Relaxed structures: Cmcm NbB(010) on I4/mcm Ta5Si3(110)

10 cells of NbB(010) on 3 of Ta5Si3(110), with [30-1] along [1-13]; the film is strained by +4.8% and −1.9% in the plane and −0.4% along its normal. The learned potential PET-MAD placed the film on the substrate, for up to three pairs of terminations. DFT then relaxed up to 6 Å on each side of the interface, with the rest of the substrate held and the rest of the film rigid, and the same atoms of each slab alone.

The interface (60 B, 60 Nb, 36 Si and 60 Ta atoms), relaxed in r2SCAN+rVV10:
216
Lattice="7.6208 7.0251 0 -7.6208 7.0251 0 0 0 40.32" pbc="T T F"
Si -6.348 7.025 7.15
Si -3.807 7.027 7.151
Si -1.268 7.025 7.15
Si 1.273 7.027 7.151
Si 3.813 7.025 7.15
Si 6.354 7.027 7.151
Ta 0.007 2.067 8.195
Si -2.538 3.511 8.218
Si 2.542 3.511 8.218
Ta -5.074 4.961 8.197
Ta 0.006 4.961 8.197
Ta 5.087 4.961 8.197
Ta -2.533 9.092 8.195
Ta 2.547 9.092 8.195
Si 0.002 10.536 8.218
Ta -2.534 5.994 9.24
Ta 2.546 5.994 9.24
Ta -5.076 8.054 9.242
Ta 0.004 8.054 9.242
Ta 5.085 8.054 9.242
Ta 0.006 13.019 9.24
Si -0.004 1.192 10.649
Ta -3.807 3.512 10.642
Ta -1.275 3.512 10.641
Ta 1.274 3.511 10.642
Ta 3.806 3.512 10.641
Si -2.545 8.217 10.649
Si 2.536 8.217 10.649
Ta -1.267 10.537 10.642
Ta 1.266 10.538 10.641
Si -5.084 5.832 10.65
Si -0.003 5.832 10.65
Si 5.077 5.832 10.65
Ta -2.539 6.01 12.088
Ta 2.541 6.01 12.088
Ta -5.081 8.04 12.088
Ta 0 8.04 12.088
Ta 5.08 8.04 12.088
Ta 0.001 13.036 12.088
Si -2.54 3.513 12.967
Si 2.54 3.513 12.967
Si 0 10.538 12.967
Ta 0 2.073 13.139
Ta -5.08 4.952 13.139
Ta 0 4.952 13.139
Ta 5.08 4.952 13.139
Ta -2.54 9.098 13.139
Ta 2.54 9.098 13.139
Si -6.351 7.025 14.156
Si -3.81 7.025 14.156
Si -1.27 7.025 14.156
Si 1.27 7.025 14.156
Si 3.81 7.025 14.156
Si 6.351 7.025 14.156
Ta 2.533 4.955 15.148
Ta 5.099 9.1 15.114
Ta 0.014 11.961 15.123
Ta -2.549 4.98 15.221
Ta -5.038 9.103 15.184
Ta -0.023 9.089 15.21
Si 0.043 3.524 15.311
Si 2.546 10.568 15.303
Si -2.516 10.504 15.384
Ta 0.018 1.022 16.196
Ta 5.078 5.997 16.173
Ta 2.568 8.061 16.173
Ta -5.118 6.043 16.288
Ta -0.012 6.006 16.273
Ta -2.525 7.999 16.32
Ta -3.811 3.525 17.577
Ta -1.268 3.532 17.554
Ta 1.271 3.52 17.629
Si 2.491 5.876 17.634
Si 5.2 8.216 17.601
Ta 1.24 10.519 17.571
Si -0.12 12.773 17.594
Ta 3.816 3.558 17.706
Si -4.989 8.218 17.725
Si 0.064 8.156 17.748
Ta -1.293 10.433 17.819
Si -2.554 5.868 17.871
Ta 5.098 5.939 18.906
Ta 2.8 8.177 18.92
Ta 0.211 0.841 18.998
Ta -0.165 6.046 19.301
Ta -4.924 6.247 19.558
Ta -2.421 7.992 19.573
Si 2.431 10.646 19.824
Si -0.123 3.386 19.893
Ta 2.296 2.361 20.008
Ta -2.718 4.315 20.084
Ta 0.481 9.061 20.193
Ta -0.156 12.095 20.196
Ta 2.612 5.9 20.269
Ta 5.494 8.242 20.292
Si -2.976 10.665 20.274
Nb -7.186 7.266 21.926
Nb 3.316 8.669 21.932
Nb 4.957 5.79 21.996
Nb 1.838 4.282 22.133
Nb -2.641 5.919 22.117
Nb 0.284 7.109 22.05
Nb -4.074 8.592 22.143
Nb -1.185 9.987 22.114
Nb 1.89 11.465 22.096
Nb -1.169 3.08 22.177
B 2.648 6.484 22.784
B 5.682 7.932 22.776
B 1.095 9.3 22.802
B -0.39 12.155 22.771
B -3.439 3.74 22.858
B -4.941 6.527 22.91
B 1.173 2.251 22.955
B -0.401 5.102 23.041
B -1.869 7.923 23.013
B -3.43 10.714 22.988
B -4.187 5.12 23.85
B 3.432 5.091 23.837
B 6.481 6.526 23.751
B 1.875 7.895 23.766
B 4.897 9.333 23.807
B 0.361 10.72 23.822
B -5.701 7.907 23.862
B -2.653 9.332 23.939
B 0.368 3.689 23.959
B -1.144 6.506 23.955
Nb -0.403 1.589 24.595
Nb 1.168 5.795 24.622
Nb -3.432 7.218 24.649
Nb 4.169 7.214 24.556
Nb -0.362 8.613 24.635
Nb 2.649 10.018 24.589
Nb -1.891 11.447 24.609
Nb 1.125 12.842 24.582
Nb 2.664 2.985 24.654
Nb -1.943 4.404 24.657
Nb 3.429 5.111 26.441
Nb 6.464 6.514 26.432
Nb 1.904 7.914 26.434
Nb 4.935 9.315 26.433
Nb 0.378 10.73 26.438
Nb 0.373 3.692 26.462
Nb -4.212 5.101 26.45
Nb -1.145 6.509 26.477
Nb -5.731 7.91 26.455
Nb -2.667 9.326 26.467
B -0.388 1.591 27.189
B 2.66 2.996 27.189
B -1.912 4.402 27.189
B 1.136 5.806 27.189
B -3.436 7.212 27.189
B 4.184 7.212 27.189
B -0.388 8.617 27.189
B 2.66 10.021 27.189
B -1.912 11.427 27.189
B 1.136 12.832 27.189
B -1.15 2.997 28.224
B 1.898 4.402 28.224
B -2.675 5.807 28.224
B 4.946 5.807 28.224
B -7.247 7.212 28.224
B 0.374 7.212 28.224
B -4.199 8.617 28.224
B 3.422 8.617 28.224
B -1.15 10.022 28.224
B 1.898 11.427 28.224
Nb 1.134 2.295 28.962
Nb -3.438 3.7 28.962
Nb -0.39 5.105 28.962
Nb -4.962 6.51 28.962
Nb 2.658 6.51 28.962
Nb -1.914 7.915 28.962
Nb 5.707 7.915 28.962
Nb 1.134 9.32 28.962
Nb -3.438 10.725 28.962
Nb -0.39 12.13 28.962
Nb -1.15 2.997 30.777
Nb 1.899 4.402 30.777
Nb -2.674 5.807 30.777
Nb 4.947 5.807 30.777
Nb -7.246 7.212 30.777
Nb 0.375 7.212 30.777
Nb -4.198 8.617 30.777
Nb 3.423 8.617 30.777
Nb -1.15 10.022 30.777
Nb 1.899 11.427 30.777
B 1.135 2.295 31.523
B -3.437 3.7 31.523
B -0.389 5.105 31.523
B -4.962 6.51 31.523
B 2.659 6.51 31.523
B -1.913 7.915 31.523
B 5.707 7.915 31.523
B 1.135 9.32 31.523
B -3.437 10.725 31.523
B -0.389 12.13 31.523
B 0.372 3.698 32.506
B -4.2 5.103 32.506
B 3.421 5.103 32.506
B -1.152 6.508 32.506
B 6.469 6.508 32.506
B -5.724 7.913 32.506
B 1.897 7.913 32.506
B -2.676 9.318 32.506
B 4.945 9.318 32.506
B 0.373 10.723 32.506
Nb -0.388 1.591 33.224
Nb 2.661 2.996 33.224
Nb -1.912 4.401 33.224
Nb 1.136 5.806 33.224
Nb -3.436 7.211 33.224
Nb 4.185 7.211 33.224
Nb -0.388 8.616 33.224
Nb 2.661 10.021 33.224
Nb -1.912 11.426 33.224
Nb 1.137 12.831 33.224

The strained slab of Cmcm NbB(010) alone (60 B and 60 Nb atoms), relaxed in r2SCAN+rVV10:
120
Lattice="7.6208 7.0251 0 -7.6208 7.0251 0 0 0 25.6" pbc="T T F"
Nb -1.144 2.987 7.237
Nb 1.902 4.391 7.237
Nb -2.669 5.798 7.238
Nb 4.952 5.798 7.237
Nb -7.244 7.203 7.237
Nb 0.378 7.202 7.238
Nb -4.194 8.609 7.237
Nb 3.427 8.607 7.237
Nb -1.145 10.013 7.238
Nb 1.902 11.417 7.238
B 1.14 2.285 7.973
B -3.432 3.69 7.972
B -0.383 5.095 7.973
B -4.956 6.5 7.972
B 2.665 6.5 7.972
B -1.908 7.905 7.973
B 5.713 7.905 7.974
B 1.14 9.31 7.973
B -3.432 10.715 7.973
B -0.384 12.12 7.973
B 0.378 3.69 8.934
B -4.194 5.095 8.933
B 3.427 5.095 8.933
B -1.145 6.5 8.934
B 6.475 6.5 8.934
B -5.719 7.905 8.933
B 1.903 7.905 8.934
B -2.67 9.31 8.934
B 4.951 9.31 8.933
B 0.378 10.715 8.934
Nb -0.384 1.583 9.7
Nb 2.665 2.987 9.7
Nb -1.908 4.393 9.7
Nb 1.141 5.797 9.7
Nb -3.432 7.203 9.699
Nb 4.189 7.203 9.7
Nb -0.384 8.607 9.7
Nb 2.665 10.012 9.699
Nb -1.908 11.418 9.7
Nb 1.141 12.823 9.7
Nb 0.378 3.69 11.551
Nb -4.194 5.095 11.551
Nb 3.426 5.095 11.551
Nb -1.146 6.5 11.551
Nb 6.475 6.5 11.551
Nb -5.718 7.905 11.551
Nb 1.902 7.905 11.551
Nb -2.67 9.31 11.551
Nb 4.951 9.31 11.551
Nb 0.378 10.715 11.551
B -0.383 1.582 12.283
B 2.665 2.987 12.283
B -1.908 4.392 12.283
B 1.141 5.797 12.283
B -3.432 7.202 12.283
B 4.189 7.202 12.283
B -0.383 8.607 12.283
B 2.665 10.012 12.283
B -1.908 11.417 12.283
B 1.141 12.822 12.283
B -1.146 2.987 13.318
B 1.903 4.392 13.318
B -2.67 5.797 13.318
B 4.951 5.797 13.318
B -7.242 7.202 13.318
B 0.378 7.202 13.318
B -4.194 8.607 13.318
B 3.427 8.607 13.318
B -1.146 10.012 13.318
B 1.903 11.417 13.318
Nb 1.139 2.286 14.056
Nb -3.434 3.691 14.056
Nb -0.385 5.096 14.056
Nb -4.958 6.501 14.056
Nb 2.663 6.501 14.056
Nb -1.91 7.906 14.056
Nb 5.711 7.906 14.056
Nb 1.139 9.311 14.056
Nb -3.434 10.716 14.056
Nb -0.385 12.121 14.056
Nb -1.145 2.988 15.872
Nb 1.903 4.393 15.872
Nb -2.669 5.798 15.872
Nb 4.952 5.798 15.872
Nb -7.242 7.203 15.872
Nb 0.379 7.203 15.872
Nb -4.193 8.608 15.872
Nb 3.427 8.608 15.872
Nb -1.145 10.013 15.872
Nb 1.903 11.418 15.872
B 1.139 2.285 16.618
B -3.433 3.69 16.618
B -0.385 5.095 16.618
B -4.957 6.5 16.618
B 2.664 6.5 16.618
B -1.909 7.905 16.618
B 5.712 7.905 16.618
B 1.14 9.31 16.618
B -3.433 10.715 16.618
B -0.385 12.12 16.618
B 0.377 3.689 17.601
B -4.196 5.094 17.601
B 3.425 5.094 17.601
B -1.147 6.499 17.601
B 6.474 6.499 17.601
B -5.72 7.904 17.601
B 1.901 7.904 17.601
B -2.671 9.309 17.601
B 4.949 9.309 17.601
B 0.377 10.714 17.601
Nb -0.383 1.581 18.318
Nb 2.665 2.986 18.318
Nb -1.907 4.391 18.318
Nb 1.141 5.796 18.318
Nb -3.431 7.201 18.318
Nb 4.189 7.201 18.318
Nb -0.383 8.606 18.318
Nb 2.665 10.011 18.318
Nb -1.907 11.416 18.318
Nb 1.141 12.821 18.318

The interface (60 B, 60 Nb, 36 Si and 60 Ta atoms), relaxed in r2SCAN+rVV10:
216
Lattice="7.6208 7.0251 0 -7.6208 7.0251 0 0 0 40.32" pbc="T T F"
Si -0.002 1.231 7.394
Si -5.083 5.797 7.393
Si -0.003 5.797 7.393
Si 5.078 5.797 7.393
Si -2.542 8.256 7.394
Si 2.538 8.256 7.394
Ta -3.812 3.515 7.523
Ta -1.269 3.513 7.527
Ta 1.268 3.515 7.523
Ta 3.811 3.513 7.527
Ta -1.272 10.54 7.523
Ta 1.271 10.538 7.527
Ta -2.539 5.999 8.721
Ta 2.541 5.998 8.721
Ta -5.079 8.057 8.727
Ta 0.001 8.057 8.727
Ta 5.082 8.057 8.727
Ta 0.001 13.024 8.721
Si -2.546 3.517 9.748
Si 2.534 3.517 9.748
Si -0.006 10.542 9.748
Ta 0 2.089 9.937
Ta -5.082 4.939 9.938
Ta -0.001 4.939 9.938
Ta 5.079 4.939 9.938
Ta -2.541 9.114 9.937
Ta 2.54 9.114 9.937
Si -6.353 7.025 10.852
Si -3.813 7.026 10.852
Si -1.272 7.025 10.852
Si 1.268 7.026 10.852
Si 3.808 7.025 10.852
Si 6.348 7.026 10.852
Ta -2.541 4.964 11.914
Ta 2.54 4.964 11.914
Ta -5.08 9.088 11.912
Ta 0.001 9.088 11.912
Ta 5.082 9.088 11.912
Ta 0 11.989 11.914
Si 0 3.513 12.078
Si -2.54 10.538 12.078
Si 2.54 10.538 12.078
Ta 0 1.017 12.961
Ta -5.08 6.008 12.961
Ta 0 6.008 12.961
Ta 5.08 6.008 12.961
Ta -2.54 8.042 12.961
Ta 2.54 8.042 12.961
Ta -3.81 3.513 14.401
Ta -1.27 3.513 14.401
Ta 1.27 3.513 14.401
Ta 3.81 3.513 14.401
Si -2.54 5.836 14.401
Si 2.54 5.836 14.401
Si -5.08 8.214 14.401
Si 0 8.214 14.401
Si 5.08 8.214 14.401
Ta -1.27 10.538 14.401
Ta 1.27 10.538 14.401
Si 0 12.861 14.401
Ta 0.038 1.009 15.829
Ta -0.054 5.999 15.811
Ta 5.154 5.98 15.788
Ta 2.483 8.081 15.782
Ta -5.105 6.018 15.855
Ta -2.511 8.042 15.85
Si 0.001 3.497 16.687
Si -2.57 10.543 16.765
Si 2.572 10.552 16.758
Ta -2.581 4.944 16.926
Ta 2.56 4.907 16.895
Ta -5.037 9.115 16.929
Ta 5.06 9.143 16.897
Ta -0.034 9.091 17.005
Ta 0.039 12.009 17.012
Si 3.813 7.019 17.672
Si 1.238 6.975 17.779
Si 6.359 7.083 17.834
Si -3.799 7.031 17.9
Si -1.307 6.966 17.931
Si -6.296 7.107 17.942
Ta -0.032 2.148 18.944
Ta -0.006 4.88 18.876
Ta 2.352 9.03 18.91
Ta -5.204 4.982 18.994
Ta 5.257 5.02 18.956
Ta -2.385 9.09 18.988
Si -2.466 3.532 19.232
Si 2.449 3.489 19.248
Si 0.013 10.549 19.437
Ta 2.707 5.97 19.622
Ta 4.802 8.078 19.672
Ta -2.746 5.93 20.005
Ta -4.801 8.142 20.005
Ta 0.087 7.433 20.069
Ta -0.017 13.691 20.091
Nb -3.671 3.485 21.671
Nb 3.816 3.619 21.658
Nb 0.842 2.14 21.782
Nb -0.659 4.963 21.758
Nb -2.22 7.883 21.843
Nb 0.903 9.326 21.779
Nb -0.738 11.809 21.793
Nb -5.247 6.233 21.854
Nb 2.334 6.479 21.991
Nb 5.517 7.672 21.987
B -2.931 5.651 22.528
B -4.521 8.469 22.536
B -7.49 6.991 22.575
B 0.058 7.13 22.564
B -1.415 2.837 22.678
B 1.598 4.277 22.679
B 4.645 5.617 22.737
B 3.174 8.509 22.731
B -1.461 9.877 22.761
B 1.632 11.259 22.761
B 2.371 2.861 23.545
B -2.194 4.24 23.543
B -0.628 1.451 23.634
B 0.816 5.662 23.611
B -3.727 7.061 23.566
B -0.653 8.494 23.627
B 2.419 9.877 23.639
B -2.247 11.268 23.643
B 0.829 12.651 23.636
B 3.912 7.065 23.686
Nb -1.444 6.369 24.329
Nb -5.998 7.755 24.341
Nb 0.092 3.555 24.38
Nb -4.444 4.943 24.371
Nb 3.127 4.947 24.392
Nb 6.2 6.335 24.383
Nb 1.604 7.793 24.382
Nb -3.005 9.18 24.37
Nb 4.678 9.183 24.393
Nb 0.087 10.572 24.42
Nb -0.661 1.44 26.209
Nb 2.369 2.845 26.206
Nb -2.189 4.26 26.206
Nb 0.842 5.665 26.207
Nb -3.721 7.064 26.187
Nb 3.9 7.064 26.214
Nb -0.682 8.47 26.208
Nb 2.384 9.877 26.225
Nb -2.202 11.275 26.227
Nb 0.86 12.681 26.21
B 0.091 3.551 26.949
B -4.482 4.956 26.949
B 3.139 4.956 26.949
B -1.434 6.361 26.949
B 6.187 6.361 26.949
B -6.006 7.766 26.949
B 1.615 7.766 26.949
B -2.958 9.171 26.949
B 4.663 9.171 26.949
B 0.09 10.576 26.949
B 0.852 2.146 27.984
B -3.72 3.551 27.984
B -0.672 4.956 27.984
B -5.244 6.361 27.984
B 2.377 6.361 27.984
B -2.196 7.766 27.984
B 5.425 7.766 27.984
B 0.852 9.171 27.984
B -3.72 10.576 27.984
B -0.672 11.981 27.984
Nb -1.436 2.85 28.722
Nb 1.613 4.255 28.722
Nb -2.96 5.66 28.722
Nb 4.661 5.66 28.722
Nb -7.532 7.065 28.722
Nb 0.089 7.065 28.722
Nb -4.484 8.47 28.722
Nb 3.137 8.47 28.722
Nb -1.436 9.875 28.722
Nb 1.613 11.28 28.722
Nb 0.853 2.147 30.538
Nb -3.719 3.552 30.538
Nb -0.671 4.957 30.538
Nb -5.243 6.362 30.538
Nb 2.377 6.362 30.538
Nb -2.195 7.767 30.538
Nb 5.426 7.767 30.538
Nb 0.853 9.172 30.538
Nb -3.719 10.577 30.538
Nb -0.671 11.982 30.538
B -1.435 2.849 31.284
B 1.613 4.254 31.284
B -2.959 5.659 31.284
B 4.662 5.659 31.284
B -7.531 7.064 31.284
B 0.089 7.064 31.284
B -4.483 8.469 31.284
B 3.138 8.469 31.284
B -1.435 9.874 31.284
B 1.614 11.279 31.284
B -0.673 1.443 32.267
B 2.375 2.848 32.267
B -2.197 4.253 32.267
B 0.851 5.658 32.267
B -3.721 7.063 32.267
B 3.899 7.063 32.267
B -0.673 8.468 32.267
B 2.375 9.873 32.267
B -2.197 11.278 32.267
B 0.851 12.683 32.267
Nb 0.091 3.55 32.984
Nb -4.482 4.955 32.984
Nb 3.139 4.955 32.984
Nb -1.433 6.36 32.984
Nb 6.188 6.36 32.984
Nb -6.006 7.765 32.984
Nb 1.615 7.765 32.984
Nb -2.957 9.17 32.984
Nb 4.663 9.17 32.984
Nb 0.091 10.575 32.984

The interface (60 B, 60 Nb, 36 Si and 60 Ta atoms), relaxed in r2SCAN+rVV10:
216
Lattice="7.6208 7.0251 0 -7.6208 7.0251 0 0 0 40.32" pbc="T T F"
Ta -0.002 2.112 7.334
Si -2.536 3.51 7.269
Si 2.545 3.51 7.269
Ta -5.08 4.914 7.337
Ta 0.001 4.914 7.337
Ta 5.081 4.914 7.337
Ta -2.542 9.137 7.334
Ta 2.538 9.137 7.334
Si 0.004 10.536 7.269
Ta -2.539 6.026 8.27
Ta 2.542 6.026 8.27
Ta -5.081 8.024 8.271
Ta -0.001 8.024 8.271
Ta 5.08 8.024 8.271
Ta 0.001 13.051 8.27
Si -0.004 1.203 9.707
Ta -3.808 3.511 9.677
Ta -1.274 3.512 9.679
Ta 1.273 3.511 9.677
Ta 3.807 3.512 9.679
Si -5.084 5.822 9.708
Si -0.004 5.822 9.708
Si 5.077 5.822 9.708
Si -2.544 8.228 9.707
Si 2.536 8.228 9.707
Ta -1.267 10.536 9.677
Ta 1.267 10.537 9.679
Ta -2.54 6.011 11.115
Ta 2.541 6.011 11.115
Ta -5.081 8.041 11.115
Ta 0 8.041 11.115
Ta 5.08 8.041 11.115
Ta 0 13.036 11.115
Si -2.545 3.514 12.008
Si 2.536 3.514 12.008
Si -0.005 10.539 12.008
Ta 0 2.073 12.186
Ta -5.08 4.952 12.186
Ta 0 4.952 12.186
Ta 5.08 4.952 12.186
Ta -2.54 9.098 12.186
Ta 2.54 9.098 12.186
Si -6.351 7.025 13.203
Si -3.81 7.025 13.203
Si -1.27 7.025 13.203
Si 1.27 7.025 13.203
Si 3.81 7.025 13.203
Si 6.351 7.025 13.203
Ta -2.54 4.952 14.22
Ta 2.54 4.952 14.22
Ta -5.08 9.098 14.22
Ta 0 9.098 14.22
Ta 5.08 9.098 14.22
Ta 0 11.977 14.22
Si 0 3.513 14.392
Si -2.54 10.538 14.392
Si 2.54 10.538 14.392
Ta 0.007 1.028 15.27
Ta -5.081 6.012 15.292
Ta 0.011 5.997 15.272
Ta 5.074 5.997 15.27
Ta 2.541 8.039 15.291
Ta -2.551 8.054 15.272
Ta -1.259 3.502 16.726
Ta 1.266 3.514 16.746
Si -2.525 5.833 16.681
Si 2.555 5.811 16.749
Si -5.096 8.238 16.749
Si -0.017 8.217 16.681
Si 5.078 8.201 16.706
Ta -3.807 10.535 16.746
Ta -1.282 10.549 16.726
Ta 1.27 10.54 16.719
Ta 3.81 10.536 16.719
Si 0.001 12.875 16.706
Ta 0.032 1.059 18.081
Ta -5.061 6.004 18.109
Ta 0.071 6.027 18.11
Ta 5.045 5.966 18.08
Ta -2.612 8.023 18.11
Ta 2.519 8.046 18.105
Ta -2.508 4.861 19.082
Ta -0.034 9.189 19.083
Si 0.054 3.557 19.208
Ta 5.068 9.141 19.157
Si -2.597 10.494 19.208
Si 2.54 10.536 19.225
Ta 0.013 11.934 19.158
Ta 2.489 4.962 19.329
Ta -5.031 9.087 19.329
Si -1.27 7.025 20.007
Si 6.348 7.023 20.021
Si -6.474 7.037 20.097
Si 3.925 7.018 20.095
Si -3.66 6.827 20.197
Si 1.121 7.223 20.196
Nb 1.018 2.806 21.835
Nb -3.585 4.227 21.771
Nb 4.053 4.206 21.838
Nb 1.039 9.81 21.773
Nb -0.41 5.548 21.861
Nb -2.138 8.49 21.863
Nb 5.49 8.406 22.012
Nb -0.421 12.656 22.011
Nb 2.561 6.975 22.139
Nb -5.108 7.059 22.137
B 0.228 0.732 22.832
B -1.29 3.498 22.763
B 1.769 4.871 22.787
B -2.799 6.332 22.809
B 4.843 6.278 22.833
B 0.251 7.705 22.809
B 3.289 9.137 22.81
B -4.319 9.165 22.787
B -1.258 10.539 22.765
B 1.783 11.925 22.81
B -2.039 4.917 23.638
B -0.509 9.12 23.639
B -0.519 2.117 23.708
B 2.535 3.506 23.679
B 2.536 10.531 23.691
B -2.031 11.92 23.71
B -6.602 6.305 23.816
B 0.987 6.293 23.755
B -3.536 7.743 23.755
B 4.053 7.731 23.817
Nb -2.798 2.831 24.494
Nb 0.236 4.198 24.48
Nb -4.295 5.599 24.508
Nb 3.305 5.584 24.516
Nb -1.274 7.018 24.465
Nb 6.346 7.018 24.499
Nb 1.746 8.438 24.508
Nb -5.855 8.452 24.515
Nb -2.786 9.839 24.481
Nb 0.249 11.206 24.494
Nb -0.517 2.107 26.34
Nb 2.536 3.506 26.34
Nb -2.034 4.913 26.335
Nb -6.611 6.315 26.337
Nb 1.01 6.315 26.332
Nb -3.56 7.722 26.332
Nb 4.061 7.723 26.337
Nb -0.516 9.124 26.335
Nb 2.536 10.531 26.342
Nb -2.032 11.93 26.341
B -2.798 2.803 27.072
B 0.25 4.208 27.072
B -4.323 5.613 27.072
B 3.298 5.613 27.072
B -1.274 7.018 27.072
B 6.346 7.018 27.072
B -5.847 8.423 27.072
B 1.774 8.423 27.072
B -2.798 9.828 27.072
B 0.25 11.233 27.072
B 1.012 2.803 28.107
B -3.561 4.208 28.107
B 4.06 4.208 28.107
B -0.512 5.613 28.107
B -5.085 7.018 28.107
B 2.536 7.018 28.107
B -2.037 8.423 28.107
B 5.584 8.423 28.107
B 1.012 9.828 28.107
B -0.512 12.638 28.107
Nb 0.248 0.697 28.845
Nb -1.276 3.507 28.845
Nb 1.772 4.912 28.845
Nb -2.8 6.317 28.845
Nb 4.82 6.317 28.845
Nb 0.248 7.722 28.845
Nb -4.324 9.127 28.845
Nb 3.296 9.127 28.845
Nb -1.276 10.532 28.845
Nb 1.772 11.937 28.845
Nb 1.012 2.804 30.661
Nb -3.56 4.209 30.661
Nb 4.061 4.209 30.661
Nb -0.512 5.614 30.661
Nb -5.084 7.019 30.661
Nb 2.537 7.019 30.661
Nb -2.036 8.424 30.661
Nb 5.585 8.424 30.661
Nb 1.012 9.829 30.661
Nb -0.512 12.639 30.661
B 0.249 0.696 31.407
B -1.275 3.506 31.407
B 1.773 4.911 31.407
B -2.8 6.316 31.407
B 4.821 6.316 31.407
B 0.249 7.721 31.407
B -4.324 9.126 31.407
B 3.297 9.126 31.407
B -1.276 10.531 31.407
B 1.773 11.936 31.407
B -0.514 2.1 32.39
B 2.534 3.505 32.39
B -2.038 4.91 32.39
B -6.61 6.315 32.39
B 1.01 6.315 32.39
B -3.562 7.72 32.39
B 4.059 7.72 32.39
B -0.514 9.125 32.39
B 2.534 10.53 32.39
B -2.038 11.935 32.39
Nb -2.798 2.802 33.107
Nb 0.25 4.207 33.107
Nb -4.322 5.612 33.107
Nb 3.299 5.612 33.107
Nb -1.274 7.017 33.107
Nb 6.347 7.017 33.107
Nb -5.846 8.422 33.107
Nb 1.774 8.422 33.107
Nb -2.798 9.827 33.107
Nb 0.25 11.232 33.107
